Relaxed structures from a DFT study of a Si dangling bond (backed by two Si and one O) near the interface of HfO2/SiO2 on Si(001)

They can include metastable forms and reference structures, such as a clean host or a free molecule. Learned potentials proposed many of the starting structures, and made any amorphous part.

A reaction's end (H6Hf33O131Si122), relaxed in HSE06:
292
Lattice="10.8885 0 0 0 10.8885 0 1.0762 -0.3654 37.9438" pbc="T T T"
O 2.85 2.719 0.16
O 8.313 8.11 0.213
Si 4.028 3.843 0.283
Si 9.458 9.261 0.255
Si 1.59 1.722 0.418
Si 2.001 7.05 0.364
Si 4.099 9.389 0.418
Si 7.194 6.97 0.491
Si 7.503 1.793 0.569
Si 9.17 3.569 0.613
Si 0.238 8.143 1.533
Si 2.823 0.049 1.615
Si 8.48 0.012 1.705
Si 5.668 2.776 1.652
Si 3.023 5.459 1.705
Si 5.628 8.192 1.737
Si 0.096 2.757 1.848
Si 8.299 5.382 1.793
Si 4.266 1.375 2.971
Si 9.78 6.792 2.985
Si 1.522 9.527 2.99
Si 7.029 9.57 3.036
Si 1.556 4.157 3.056
Si 4.336 6.798 3.116
Si 9.777 1.288 3.183
Si 6.919 4.101 3.151
Si 5.625 0.024 4.371
Si 2.922 2.739 4.362
Si 8.344 2.703 4.424
Si 0.208 5.487 4.424
Si 2.907 8.185 4.371
Si 8.399 8.164 4.354
Si 5.637 5.465 4.523
Si 0.251 10.832 4.482
Si 4.279 9.54 5.746
Si 1.6 1.371 5.771
Si 6.975 1.361 5.766
Si 4.242 4.08 5.788
Si 9.727 4.089 5.756
Si 1.561 6.843 5.765
Si 7.052 6.836 5.788
Si 9.727 9.495 5.78
Si 2.946 0.017 7.139
Si 8.355 -0.004 7.095
Si 0.207 2.727 7.112
Si 5.63 2.728 7.118
Si 8.387 5.448 7.142
Si 2.902 5.471 7.117
Si 5.655 8.19 7.119
Si 11.087 8.157 7.144
Si 4.307 1.379 8.503
Si 9.71 1.361 8.454
Si 1.553 4.115 8.471
Si 6.992 4.082 8.474
Si 4.287 6.809 8.471
Si 9.737 6.806 8.515
Si 1.564 9.528 8.475
Si 7.02 9.547 8.484
Si 5.687 0.026 9.846
Si 11.05 -0.021 9.803
Si 8.34 2.708 9.827
Si 2.948 2.785 9.812
Si 5.642 5.445 9.835
Si 2.944 8.182 9.833
Si 11.09 5.443 9.863
Si 8.36 8.176 9.853
Si 1.555 1.38 11.045
Si 4.31 4.107 11.246
Si 9.675 4.085 11.171
Si 1.577 6.824 11.192
Si 6.98 6.814 11.196
Si 4.347 9.537 11.173
Si 9.699 9.538 11.238
Si 7.019 1.363 11.263
Si 2.961 0.088 12.373
Si 11.053 2.655 12.402
Si 8.329 5.462 12.55
Si 5.67 2.735 12.634
Si 2.959 5.519 12.574
Si 5.674 8.181 12.603
Si 11.1 8.176 12.55
Si 8.323 -0.037 12.663
Si 1.524 4.044 13.672
Si 1.659 9.611 13.714
Si 4.271 1.317 13.902
Si 9.777 1.324 13.894
Si 9.723 6.815 13.902
Si 7.005 4.125 14.009
Si 4.245 6.923 14.019
Si 7.001 9.48 14.118
Si 2.614 2.524 15.033
Si 10.93 5.181 15.033
Si 0.552 0.191 15.13
Si 8.722 2.964 15.158
Si 3.269 8.78 15.185
Si 5.09 10.397 15.193
Si 5.843 5.778 15.288
Si 8.238 7.851 15.432
O 1.555 1.401 15.563
O 9.835 4.085 15.625
O 7.038 6.792 15.748
H 0.826 5.801 16.121
O 3.032 3.338 16.375
O 8.188 2.189 16.494
O 11.205 10.262 16.533
H 5.368 -0.076 16.601
O 5.106 5.441 16.71
O 2.498 8.679 16.66
O 8.9 8.11 16.922
Si 1.29 9.386 17.51
O 6.49 3.576 17.825
Si 2.571 3.385 17.925
Si 7.879 2.751 17.98
O 10.049 5.951 17.967
O 1.07 4.015 18.066
Si 5.301 4.623 18.078
Si 9.79 7.536 18.168
O 11.225 8.274 18.188
O 9.231 3.525 18.444
O 2.651 1.905 18.533
H 5.61 8.58 18.516
O 3.826 4.191 18.596
Si 10.505 4.536 18.633
O 1.959 10.281 18.673
O 7.464 1.592 18.986
H 5.47 7.105 19.127
O 5.912 5.553 19.277
O 5.275 8.07 19.26
Si 2.058 0.778 19.512
O 9.004 7.781 19.59
O 11.45 1.297 19.884
O 6.659 10.201 19.986
O 10.697 4.765 20.205
Si 7.534 0.637 20.277
O 9.123 0.316 20.441
Si 6.356 5.168 20.823
O 2.927 0.609 20.851
Si 10.392 1.067 21.057
O 7.799 4.518 21.053
Si 9.146 8.008 21.198
Hf 5.922 8.823 21.196
O 5.238 4.146 21.417
O 6.319 6.641 21.501
O 10.305 8.955 21.623
O 7.085 1.302 21.664
O 3.253 5.791 21.671
Hf 9.694 4.492 21.825
O 10.039 2.447 21.902
O 9.258 6.589 22.032
O 4.147 8.261 22.018
O 7.775 8.563 21.968
O 1.542 7.727 22.147
O 2.812 3.171 22.164
Si 3.857 4.382 22.196
O 11.028 0.296 22.329
Si 2.991 7.199 22.409
O 5.321 10.345 22.542
Hf 3.134 1.036 22.778
O 11.259 4.837 23.142
Hf 0.665 9.251 23.13
Hf 7.534 6.663 23.317
O 2.547 9.986 23.295
Hf 6.533 0.871 23.515
O 4.862 1.988 23.58
O 1.574 1.83 23.725
O 3.816 4.612 23.848
O 6.448 5.023 23.818
O 8.832 4.885 23.925
Hf 10.42 1.557 23.952
O 8.395 2.004 24.016
O 3.306 7.195 24.076
O 5.857 7.608 24.081
Hf 4.435 9.203 24.094
Hf 1.818 3.839 24.173
Hf 10.399 6.045 24.731
O 11.435 7.837 24.657
O 10.614 10.62 24.728
O 8.701 7.452 24.774
O 6.22 10.154 24.857
Hf 7.483 3.621 25.009
Hf 5.018 5.922 24.999
O 3.709 0.352 25.057
O 10.982 3.082 25.254
O 6.547 1.682 25.52
O 1.346 5.493 25.462
Hf 4.512 2.208 25.709
O 2.688 3.025 25.894
O 5.568 4.018 25.93
Hf 2.136 7.326 26.005
O 3.682 8.79 26.006
O 6.681 6.27 26.336
O 3.733 6.032 26.517
O 8.59 9.772 26.517
O 9.751 6.001 26.603
Hf 6.806 -0.236 26.728
O 1.439 0.782 26.846
Hf 8.277 7.587 26.777
Hf 10.509 10.435 26.783
O 7.964 3.756 26.908
O 1.258 9.128 26.868
Hf 3.004 10.478 26.895
O 9.914 1.464 27.037
Hf 0.918 2.721 27.157
O 4.671 0.903 27.345
O 6.478 8.837 27.552
Hf 6.491 4.921 27.9
O 9.955 7.935 28.015
O 1.925 6.91 28.069
O 7.241 1.139 28.169
O 10.363 3.918 28.2
O 2.219 3.794 28.323
Hf 8.851 2.498 28.373
O 4.889 3.681 28.467
Hf 3.358 5.477 28.495
O 8.004 6.177 28.552
Hf 9.935 5.863 28.742
O 5.199 6.404 28.849
O 2.758 9.723 28.861
O 10.602 10.333 28.864
Hf 11.703 8.515 28.967
Hf 5.575 1.875 29.197
O 0.905 1.872 29.358
O 7.279 3.464 29.407
Hf 5.749 8.347 29.384
O 5.382 10.495 29.654
O 3.709 1.512 29.899
O 11.044 6.943 30.108
Hf 2.339 2.976 30.202
O 9.247 1.869 30.262
O 2.878 5.109 30.38
O 7.359 8.232 30.371
Hf 3.581 10.371 30.517
Hf 10.874 0.489 30.576
O 9.526 4.643 30.764
O 4.396 8.49 30.892
O 0.897 9.362 30.875
O 5.839 2.488 31.244
Hf 7.91 3.24 31.393
O 1.926 0.85 31.606
O 1.051 3.688 31.668
Si 7.702 8.414 31.936
Si 10.571 4.495 31.975
O 3.499 3.39 32.062
O 7.06 4.919 32.092
Hf 11.15 7.865 32.129
O 9.161 7.852 32.188
O 9.868 0.096 32.274
O 2.389 7.214 32.256
O 7.454 9.955 32.329
Si 4.815 2.595 32.511
Hf 2.505 5.189 32.457
O 7.81 1.711 32.636
O 11.231 5.815 32.613
O 3.195 9.841 32.697
O 6.501 7.59 32.752
Si 8.403 0.251 32.927
O 4.231 1.12 32.884
Si 2.724 0.474 32.993
O 4.724 5.957 32.95
Hf 4.047 7.958 32.952
O 9.774 3.592 33.095
Si 6.372 5.943 33.096
O 5.416 3.3 33.852
O 11.174 8.707 33.928
O 1.907 0.78 34.315
O 2.43 5.215 34.42
O 7.18 5.844 34.51
O 8.26 0.07 34.551
Si 9.981 3.435 34.749
O 3.411 7.63 34.813
O 11.503 2.879 35.102
O 3.477 2.518 35.345
O 8.79 2.503 35.272
O 9.62 4.904 35.306
O 9.254 7.455 35.253
Si 5.101 2.78 35.377
Si 2.441 6.467 35.434
Si 10.746 8.133 35.361
O 6.196 1.565 35.521
Si 1.946 1.942 35.453
Si 8.473 6.056 35.48
Si 7.807 1.241 35.563
O 11.825 6.992 35.734
O 5.425 3.782 36.625
O 10.79 9.213 36.606
O 1.862 1.246 36.914
O 2.868 5.903 36.9
O 7.847 6 36.977
O 8.14 0.787 37.068
H 10.726 3.625 37.227
H 5.822 9.597 37.153
O 4.089 7.895 37.895

A reaction's end (H6Hf33O131Si122), relaxed in HSE06:
292
Lattice="10.8885 0 0 0 10.8885 0 1.0762 -0.3654 37.9438" pbc="T T T"
O 2.859 2.723 0.153
O 8.323 8.112 0.207
Si 4.036 3.847 0.285
Si 9.466 9.264 0.26
Si 1.6 1.726 0.42
Si 2.01 7.053 0.371
Si 4.107 9.39 0.417
Si 7.205 6.973 0.495
Si 7.512 1.796 0.575
Si 9.18 3.572 0.615
Si 0.247 8.149 1.536
Si 2.833 0.052 1.614
Si 8.49 0.016 1.708
Si 5.676 2.781 1.653
Si 3.033 5.462 1.709
Si 5.637 8.196 1.737
Si 0.107 2.761 1.849
Si 8.31 5.386 1.793
Si 4.275 1.38 2.97
Si 9.789 6.796 2.985
Si 1.532 9.532 2.989
Si 7.039 9.573 3.037
Si 1.566 4.16 3.057
Si 4.348 6.802 3.116
Si 9.789 1.292 3.183
Si 6.928 4.106 3.15
Si 5.635 0.029 4.368
Si 2.932 2.742 4.363
Si 8.354 2.708 4.421
Si 0.219 5.493 4.421
Si 2.917 8.191 4.367
Si 8.409 8.168 4.354
Si 5.649 5.47 4.524
Si 0.262 10.838 4.482
Si 4.289 9.545 5.741
Si 1.611 1.376 5.773
Si 6.985 1.367 5.761
Si 4.254 4.085 5.787
Si 9.738 4.095 5.75
Si 1.573 6.849 5.759
Si 7.063 6.84 5.789
Si 9.739 9.499 5.779
Si 2.958 0.02 7.137
Si 8.366 0.002 7.089
Si 0.217 2.737 7.107
Si 5.642 2.733 7.115
Si 2.912 5.48 7.111
Si 8.402 5.452 7.14
Si 0.214 8.161 7.14
Si 5.663 8.196 7.113
Si 9.719 1.371 8.444
Si 4.32 1.382 8.498
Si 1.563 4.125 8.464
Si 7.006 4.087 8.47
Si 4.293 6.818 8.466
Si 9.756 6.809 8.512
Si 1.578 9.53 8.474
Si 7.029 9.553 8.474
Si 5.699 0.029 9.842
Si 11.062 -0.011 9.786
Si 8.351 2.71 9.825
Si 2.959 2.794 9.798
Si 5.651 5.453 9.82
Si 2.956 8.186 9.841
Si 8.373 8.181 9.836
Si 11.108 5.45 9.867
Si 1.567 1.387 11.027
Si 4.322 4.113 11.228
Si 9.689 4.086 11.167
Si 1.592 6.829 11.207
Si 6.992 6.822 11.174
Si 4.365 9.544 11.178
Si 9.703 9.556 11.213
Si 7.028 1.363 11.262
Si 2.978 0.112 12.363
Si 11.067 2.649 12.394
Si 8.326 5.463 12.527
Si 11.092 8.208 12.534
Si 5.67 2.74 12.617
Si 2.994 5.514 12.583
Si 5.714 8.192 12.598
Si 8.337 -0.037 12.661
Si 1.532 4.034 13.667
Si 1.685 9.638 13.7
Si 4.279 1.334 13.903
Si 9.792 1.32 13.893
Si 9.699 6.831 13.869
Si 7.008 4.123 13.986
Si 4.301 6.94 14.014
H 1.613 7.072 14.043
Si 7.023 9.486 14.132
H 1.671 6.842 14.754
Si 2.607 2.519 15.045
Si 10.887 5.171 14.986
Si 0.562 0.18 15.134
Si 8.706 2.951 15.143
Si 3.318 8.816 15.177
Si 5.123 10.432 15.203
Si 5.866 5.763 15.291
Si 8.246 7.837 15.449
O 1.557 1.392 15.588
O 9.814 4.081 15.608
O 7.067 6.76 15.758
O 0.822 5.935 16.178
O 3.004 3.335 16.398
O 8.17 2.184 16.485
O 11.204 10.231 16.526
H 5.416 -0.012 16.595
O 2.524 8.693 16.643
O 5.137 5.369 16.697
H 1.185 5.379 16.875
O 8.93 8.063 16.934
Si 1.292 9.349 17.497
O 6.492 3.526 17.904
Si 7.871 2.686 17.991
Si 2.592 3.367 17.957
O 1.085 4.039 18.099
Si 5.331 4.627 18.108
O 9.964 5.898 18.132
Si 9.794 7.506 18.199
O 11.242 8.229 18.194
O 9.244 3.425 18.484
O 2.633 1.89 18.564
O 3.844 4.178 18.613
Si 10.479 4.473 18.703
O 1.947 10.252 18.673
O 7.473 1.466 18.945
O 5.941 5.554 19.286
Si 2.038 0.741 19.516
O 9.018 7.818 19.623
O 11.427 1.252 19.892
O 6.648 10.068 19.979
Si 7.519 0.535 20.251
O 10.73 4.646 20.27
O 9.109 0.241 20.474
Si 6.368 5.179 20.805
O 2.91 0.584 20.859
Si 10.376 1.017 21.07
O 7.804 4.514 21.087
Si 9.179 7.994 21.226
Hf 5.979 8.79 21.301
O 5.257 4.162 21.439
O 6.362 6.652 21.502
O 7.047 1.213 21.63
O 3.229 5.762 21.68
O 10.334 8.941 21.657
O 10.014 2.395 21.919
Hf 9.681 4.445 21.862
O 4.137 8.227 21.886
O 9.286 6.564 22.046
O 7.831 8.555 22.048
O 2.835 3.151 22.177
Si 3.869 4.372 22.202
O 1.543 7.707 22.165
O 11.049 0.275 22.345
Si 3.002 7.191 22.383
O 5.4 10.258 22.58
Hf 3.118 1.038 22.772
O 11.259 4.806 23.168
Hf 0.69 9.236 23.151
Hf 7.564 6.64 23.329
O 2.589 9.963 23.289
Hf 6.564 0.85 23.522
O 4.873 1.934 23.574
O 1.575 1.822 23.733
O 6.458 5.012 23.831
O 3.826 4.601 23.857
Hf 10.427 1.541 23.963
O 8.393 1.986 24.01
O 8.84 4.868 23.954
O 5.867 7.61 24.05
O 3.338 7.213 24.054
Hf 4.433 9.198 24.134
Hf 1.83 3.832 24.188
Hf 10.414 6.033 24.745
O 11.452 7.826 24.679
O 10.631 10.609 24.745
O 8.718 7.439 24.788
O 6.211 10.158 24.895
Hf 7.482 3.608 25.025
Hf 5.03 5.919 24.997
O 3.701 0.33 25.078
O 10.991 3.063 25.269
O 6.558 1.68 25.527
O 1.365 5.483 25.471
Hf 4.521 2.188 25.709
O 2.7 3.008 25.902
O 5.57 4.008 25.937
Hf 2.149 7.316 26.022
O 3.699 8.775 26.034
O 6.687 6.269 26.335
O 3.746 6.026 26.517
O 8.599 9.767 26.526
O 9.772 5.994 26.617
Hf 6.817 -0.243 26.756
Hf 8.29 7.581 26.789
Hf 10.518 10.426 26.801
O 1.447 0.772 26.867
O 7.973 3.754 26.918
O 1.273 9.121 26.883
Hf 3.01 10.471 26.921
O 9.919 1.454 27.052
Hf 0.927 2.71 27.171
O 4.681 0.903 27.354
O 6.495 8.827 27.567
Hf 6.501 4.921 27.906
O 9.967 7.934 28.024
O 1.936 6.902 28.077
O 7.249 1.141 28.184
O 10.374 3.913 28.21
O 2.231 3.785 28.329
Hf 8.862 2.497 28.387
O 4.898 3.686 28.479
Hf 3.372 5.466 28.503
O 8.014 6.177 28.554
Hf 9.946 5.857 28.755
O 5.209 6.401 28.854
O 2.765 9.717 28.883
O 10.612 10.326 28.878
Hf 0.825 8.509 28.983
Hf 5.584 1.881 29.207
O 0.911 1.868 29.366
O 7.289 3.466 29.416
Hf 5.76 8.339 29.398
O 5.395 10.49 29.656
O 3.719 1.51 29.905
O 11.056 6.935 30.116
Hf 2.345 2.971 30.212
O 9.257 1.868 30.274
O 2.886 5.104 30.384
O 7.37 8.222 30.382
Hf 3.6 10.37 30.532
Hf 10.883 0.484 30.591
O 9.536 4.644 30.766
O 4.409 8.488 30.904
O 0.897 9.356 30.889
O 5.847 2.49 31.249
Hf 7.919 3.239 31.406
O 1.934 0.846 31.611
O 1.057 3.684 31.674
Si 7.71 8.408 31.948
Si 10.578 4.493 31.98
O 3.505 3.386 32.069
O 7.067 4.919 32.096
Hf 11.157 7.861 32.145
O 9.168 7.845 32.199
O 9.874 0.096 32.285
O 2.397 7.211 32.263
O 7.463 9.95 32.334
Si 4.822 2.592 32.517
Hf 2.513 5.186 32.468
O 7.811 1.706 32.64
O 11.239 5.81 32.621
O 3.202 9.837 32.705
O 6.506 7.587 32.763
Si 8.407 0.247 32.936
O 4.24 1.113 32.881
Si 2.732 0.47 33
O 4.73 5.952 32.957
Hf 4.055 7.953 32.966
O 9.774 3.589 33.094
Si 6.378 5.939 33.105
O 5.425 3.297 33.855
O 11.182 8.709 33.935
O 1.914 0.778 34.32
O 2.437 5.213 34.427
O 7.187 5.84 34.517
O 8.262 0.067 34.558
Si 9.985 3.433 34.752
O 3.416 7.627 34.821
O 11.508 2.877 35.098
O 3.483 2.519 35.341
O 8.793 2.501 35.27
O 9.627 4.903 35.304
O 9.26 7.454 35.253
Si 5.107 2.781 35.383
Si 2.445 6.464 35.445
Si 10.751 8.134 35.369
O 6.199 1.563 35.526
Si 1.952 1.943 35.457
Si 8.481 6.055 35.486
Si 7.811 1.24 35.571
O 11.828 6.989 35.737
O 5.432 3.787 36.624
O 10.798 9.216 36.608
O 1.868 1.249 36.916
O 2.872 5.901 36.908
O 7.857 5.999 36.981
O 8.149 0.788 37.073
H 5.829 9.595 37.148
H 10.731 3.624 37.225
O 4.098 7.895 37.892
